Relaxed structures: AlAs0.75P0.25/Ge on AlAs0.75P0.25(110)

Each layer is strained to the substrate's lattice, and an alloy is one quasirandom cell.

Bulk Ge, strained in its (110) plane (Ge4), relaxed in r2SCAN+rVV10:
{"group": "Imma", "cell": {"a": 3.97, "b": 4.009, "c": 5.615}, "sites": [["Ge", "4e", 0, 0.25, 0.8756]]}

A superlattice of the two layers (Al32As24Ge64P8), relaxed in r2SCAN:
128
Lattice="7.9408 0 0 0 11.23 0 0 0 31.9097" pbc="T T T"
As 1.984 4.156 1.006
As 5.956 4.157 1.024
Al 3.971 5.58 0.988
Al 7.94 5.584 0.995
As 1.985 9.773 1.023
As 5.955 9.774 1.007
Al 3.973 11.207 1.005
Al 7.938 11.205 0.994
As 3.981 1.332 3.05
As 7.93 1.334 3.03
Al 1.986 2.731 3.003
As 3.978 6.915 3.034
As 7.933 6.916 3.048
Al 1.988 8.321 3.004
Al 5.952 8.335 2.99
Al 5.954 2.772 3.058
As 1.992 4.147 4.996
P 5.948 4.145 5.01
Al 4.012 5.531 5.047
As 1.995 9.73 4.997
As 5.946 9.73 4.994
Al 0 11.131 5.002
Al 7.898 5.519 5.059
Al 3.97 11.169 5.054
Al 5.914 2.728 6.923
P 3.979 1.336 6.972
As 7.933 1.338 6.964
Al 2.028 2.694 6.955
P 3.977 6.931 6.969
P 7.934 6.93 6.971
Al 1.985 8.261 6.954
Al 5.956 8.27 6.959
As 1.991 4.144 8.915
As 5.949 4.142 8.918
Al 3.973 5.568 8.909
Al 7.938 5.559 8.905
As 1.993 9.736 8.914
As 5.947 9.736 8.914
Al 7.935 11.147 8.943
Al 3.976 11.183 8.906
As 3.979 1.334 10.94
As 7.932 1.337 10.941
Al 1.988 2.746 10.918
As 3.976 6.925 10.943
As 7.935 6.926 10.943
Al 1.991 8.341 10.922
Al 5.949 8.349 10.917
Al 5.952 2.781 10.956
As 1.991 4.142 12.912
P 5.948 4.141 12.903
As 1.994 9.728 12.916
As 5.947 9.728 12.919
Al 0 11.125 12.92
Al 4.012 5.522 12.957
Al 7.898 5.512 12.961
Al 3.971 11.162 12.958
Al 5.906 2.761 14.841
P 3.98 1.346 14.87
As 7.934 1.364 14.87
Al 2.037 2.72 14.893
P 3.978 6.94 14.877
P 7.933 6.938 14.872
Al 1.985 8.277 14.887
Al 5.956 8.29 14.9
Ge 1.996 4.237 16.822
Ge 5.946 4.238 16.806
Ge 1.99 9.826 16.807
Ge 5.951 9.827 16.822
Ge 3.974 0.033 16.862
Ge 7.938 0.003 16.91
Ge 0 5.647 16.868
Ge 3.972 5.666 16.885
Ge 3.969 1.498 18.835
Ge 0.001 7.118 18.838
Ge 0.001 1.494 18.853
Ge 1.985 2.916 18.87
Ge 5.956 2.913 18.856
Ge 3.969 7.121 18.855
Ge 1.988 8.536 18.875
Ge 5.953 8.532 18.881
Ge 3.971 0.095 20.848
Ge 0.001 5.708 20.845
Ge 0 0.098 20.863
Ge 1.985 4.293 20.879
Ge 5.957 4.292 20.87
Ge 3.97 5.704 20.852
Ge 1.984 9.915 20.882
Ge 5.957 9.914 20.884
Ge 0 1.49 22.869
Ge 3.971 1.489 22.859
Ge 1.985 2.9 22.882
Ge 5.956 2.901 22.878
Ge 0 7.102 22.857
Ge 3.971 7.101 22.86
Ge 1.986 8.514 22.88
Ge 5.955 8.514 22.882
Ge 0 0.093 24.871
Ge 3.971 0.094 24.867
Ge 1.986 4.298 24.884
Ge 5.955 4.298 24.884
Ge 0 5.709 24.866
Ge 3.97 5.709 24.868
Ge 1.986 9.911 24.885
Ge 5.955 9.911 24.885
Ge 0 1.493 26.871
Ge 3.971 1.492 26.871
Ge 1.985 2.904 26.89
Ge 5.956 2.905 26.894
Ge 0 7.106 26.87
Ge 3.971 7.106 26.871
Ge 1.985 8.517 26.892
Ge 5.955 8.517 26.891
Ge 0 0.11 28.876
Ge 3.971 0.11 28.879
Ge 1.985 4.314 28.891
Ge 5.956 4.313 28.9
Ge 0 5.726 28.88
Ge 3.97 5.725 28.88
Ge 1.985 9.929 28.893
Ge 5.956 9.928 28.89
Ge 1.984 2.837 30.84
Ge 1.985 8.46 30.847
Ge 5.955 8.454 30.84
Ge 0.002 1.427 30.924
Ge 3.969 1.428 30.93
Ge 5.957 2.834 30.853
Ge 0.001 7.048 30.93
Ge 3.969 7.048 30.927
